Relaxed point defects in BiRu2O6 (P-31m)

Each is one defect in a periodic cell, named by the atoms that it adds and removes. Nearby atoms may have rearranged, and its site needn't be the most stable one. Unless it was free, the lattice is the bulk crystal's, which may come from another functional.

One O vacancy (Bi8O47Ru16), relaxed in r2SCAN:
71
Lattice="5.1977 -9.0026 0 5.1977 9.0026 0 2.5988 -4.5013 9.8471" pbc="T T T"
Bi 2.601 -4.442 0.013
Bi 5.193 -0.034 0.042
Bi 2.615 4.424 0.043
O 6.845 -6.322 1.344
O 1.624 -2.718 1.314
O 9.384 -1.604 1.334
O 9.402 1.644 1.319
O 4.556 -4.498 1.383
O 6.837 -2.857 1.418
O 4.245 -1.602 1.428
O 7.047 -0.004 1.404
O 4.246 1.576 1.428
O 6.813 2.86 1.382
O 4.495 4.499 1.362
Ru 5.222 -6.04 2.44
Ru 7.78 -1.501 2.421
Ru 7.785 1.525 2.44
Ru 5.197 6.056 2.396
Ru 5.181 -3.008 2.496
Ru 2.573 -1.355 2.468
Ru 2.597 1.333 2.479
Ru 5.172 3.002 2.487
O 6.092 -10.516 3.418
O 6.086 -7.474 3.466
O 3.568 -6.13 3.504
O 5.941 -4.56 3.497
O 3.532 -2.878 3.55
O 8.787 -2.841 3.491
O 8.477 0.033 3.51
O 6.152 1.677 3.525
O 3.567 2.862 3.549
O 5.914 4.551 3.48
O 6.149 -1.685 3.573
O 3.315 -0.022 3.656
Bi 2.586 -4.465 4.865
Bi 7.841 -4.524 4.924
Bi 10.317 0.019 4.931
Bi 5.281 -0.034 4.966
O 6.832 -11.825 6.284
O 7.084 -8.944 6.308
O 9.464 -7.35 6.349
O 4.246 -7.33 6.311
O 6.862 -6.096 6.327
O 4.489 -4.46 6.324
O 9.428 -1.708 6.337
O 4.275 -1.612 6.316
O 7.148 -0.049 6.324
O 6.829 2.816 6.336
O 9.727 -4.536 6.354
O 6.856 -2.894 6.378
Ru 7.78 -10.464 7.379
Ru 7.798 -7.48 7.376
Ru 5.184 -5.977 7.402
Ru 10.426 -6.031 7.4
Ru 5.183 -2.993 7.377
Ru 10.424 -3.013 7.419
Ru 7.822 -1.539 7.41
Ru 7.805 1.478 7.419
O 6.14 -10.587 8.423
O 8.49 -9.005 8.431
O 3.49 -2.837 8.428
O 8.712 2.875 8.424
O 6.133 -7.339 8.461
O 8.77 -6.166 8.479
O 5.822 -4.505 8.502
O 11.217 -4.501 8.516
O 8.8 -2.89 8.479
O 6.158 -1.653 8.487
O 8.559 -0.007 8.46
O 6.171 1.563 8.464
Bi 7.767 -13.442 9.818
